Relaxed structures from a DFT study of the aqueous cleavage of the Si-Si bond of SiH3-SiH3 (a cluster model of silicon) by NH2O⁻; 3 further explicit waters

They can include metastable forms and fragments. Learned potentials proposed many of the starting structures.

The reactants' complex (14 H, 1 N, 4 O and 2 Si atoms, charge -1, singlet), relaxed in B3LYP-D4 in a continuum of water:
21
pbc="F F F"
Si 1.915 -1.56 0.42
Si 2.144 0.722 0.824
O -0.23 -0.057 -0.116
N -0.323 0.211 -1.511
O -1.972 -1.948 0.325
O -2.827 1.313 -1.564
O -1.748 1.64 1.124
H 3.199 -2.287 0.7
H 1.609 -1.877 -0.999
H 0.924 -2.192 1.329
H 3.536 1.051 1.283
H 1.954 1.552 -0.394
H 1.266 1.189 1.927
H 0.43 0.872 -1.743
H -0.069 -0.653 -2.006
H -1.475 -2.691 0.694
H -1.275 -1.228 0.165
H -2.769 1.591 -0.63
H -1.926 0.885 -1.693
H -1.11 1 0.648
H -1.254 2.467 1.217

The products' complex (14 H, 1 N, 4 O and 2 Si atoms, charge -1, singlet), relaxed in B3LYP-D4 in a continuum of water:
21
pbc="F F F"
Si 0.744 1.315 1.395
Si -0.634 -2.518 0.782
O 0.337 1.101 -0.419
N -1.018 1.323 -0.778
O -1.022 0.161 -3.292
O 1.538 -0.535 -2.131
O 1.324 1.416 3.079
H 0.314 2.753 1.305
H 2.107 0.873 0.971
H -0.394 0.384 1.716
H -0.819 -3.929 0.353
H -1.498 -1.645 -0.047
H -1.015 -2.398 2.21
H -1.601 0.808 -0.104
H 0.788 -2.142 0.605
H -1.141 0.641 -2.422
H -0.146 -0.251 -3.167
H -1.22 2.317 -0.611
H 1.615 -1.404 -1.71
H 0.634 1.682 3.705
H 1.106 0.049 -1.44

A reactant or product on its own (5 H, 1 N, 1 O and 1 Si atoms, singlet), relaxed in B3LYP-D4 in a continuum of water:
8
pbc="F F F"
N 0.973 0.808 0.688
O -0.404 0.355 0.66
Si -0.629 -0.67 -0.648
H 0.905 1.83 0.689
H 1.307 0.549 1.622
H -0.347 0.039 -1.918
H 0.25 -1.857 -0.535
H -2.056 -1.054 -0.559
